Relaxed crystal structures

La3ErO6 (R-3), relaxed in r2SCAN:
{"group": "R-3", "cell": {"a": 10.118, "c": 11.723}, "sites": [["La", "18f", 0.0388, 0.2662, 0.2083], ["Er", "3a", 0, 0, 0], ["Er", "3b", 0, 0, 0.5], ["O", "18f", 0.0272, 0.184, 0.8793], ["O", "18f", 0.0306, 0.2101, 0.4056]]}

LaAsO4 (I41/amd), relaxed in r2SCAN:
{"group": "I4_1/amd", "origin": 2, "cell": {"a": 7.401, "c": 6.568}, "sites": [["La", "4a", 0, 0.75, 0.125], ["As", "4b", 0, 0.25, 0.375], ["O", "16h", 0, 0.4269, 0.2118]]}

LaAsO4 (I41/a), relaxed in r2SCAN:
{"group": "I4_1/a", "origin": 2, "cell": {"a": 5.189, "c": 11.883}, "sites": [["La", "4b", 0, 0.25, 0.625], ["As", "4a", 0, 0.25, 0.125], ["O", "16f", 0.129, 0.0061, 0.2014]]}

SrLaAlTiO6 (P4mm), relaxed in r2SCAN:
{"group": "P4mm", "cell": {"a": 3.855, "c": 7.694}, "sites": [["La", "1a", 0, 0, 0.02], ["Sr", "1a", 0, 0, 0.4907], ["Al", "1b", 0.5, 0.5, 0.2553], ["Ti", "1b", 0.5, 0.5, 0.748], ["O", "1b", 0.5, 0.5, 0.0076], ["O", "1b", 0.5, 0.5, 0.5019], ["O", "2c", 0.5, 0, 0.2462], ["O", "2c", 0.5, 0, 0.7624]]}

SrLaAlGeO6 (P4mm), relaxed in PBEsol:
{"group": "P4mm", "cell": {"a": 3.797, "c": 7.591}, "sites": [["La", "1a", 0, 0, 0.02], ["Sr", "1a", 0, 0, 0.5003], ["Al", "1b", 0.5, 0.5, 0.2619], ["Ge", "1b", 0.5, 0.5, 0.7544], ["O", "1b", 0.5, 0.5, 0.0026], ["O", "1b", 0.5, 0.5, 0.5123], ["O", "2c", 0.5, 0, 0.2491], ["O", "2c", 0.5, 0, 0.7677]]}

SrLaAlTiO6 (P4bm), relaxed in r2SCAN:
{"group": "P4bm", "cell": {"a": 5.425, "c": 7.751}, "sites": [["La", "2b", 0.5, 0, 0.02], ["Sr", "2b", 0.5, 0, 0.4868], ["Al", "2a", 0, 0, 0.2539], ["Ti", "2a", 0, 0, 0.7458], ["O", "2a", 0, 0, 0.0042], ["O", "2a", 0, 0, 0.501], ["O", "4c", 0.2416, 0.7416, 0.2448], ["O", "4c", 0.2952, 0.7952, 0.7589]]}

BaLaAlTiO6 (P4bm), relaxed in PBEsol:
{"group": "P4bm", "cell": {"a": 5.497, "c": 7.741}, "sites": [["La", "2b", 0.5, 0, 0.02], ["Ba", "2b", 0.5, 0, 0.4955], ["Al", "2a", 0, 0, 0.252], ["Ti", "2a", 0, 0, 0.7557], ["O", "2a", 0, 0, 0.0064], ["O", "2a", 0, 0, 0.5043], ["O", "4c", 0.2469, 0.7469, 0.2376], ["O", "4c", 0.2657, 0.7657, 0.7694]]}

LaPaO4 (I41/amd), relaxed in PBEsol:
{"group": "I4_1/amd", "origin": 2, "cell": {"a": 5.516, "c": 10.812}, "sites": [["La", "4a", 0, 0.75, 0.125], ["Pa", "4b", 0, 0.25, 0.375], ["O", "16f", 0.2734, 0, 0]]}

LaPaO4 (R-3m), relaxed in PBEsol:
{"group": "R-3m", "cell": {"a": 3.903, "c": 18.856}, "sites": [["Pa", "3a", 0, 0, 0], ["La", "3b", 0, 0, 0.5], ["O", "6c", 0, 0, 0.1148], ["O", "6c", 0, 0, 0.366]]}
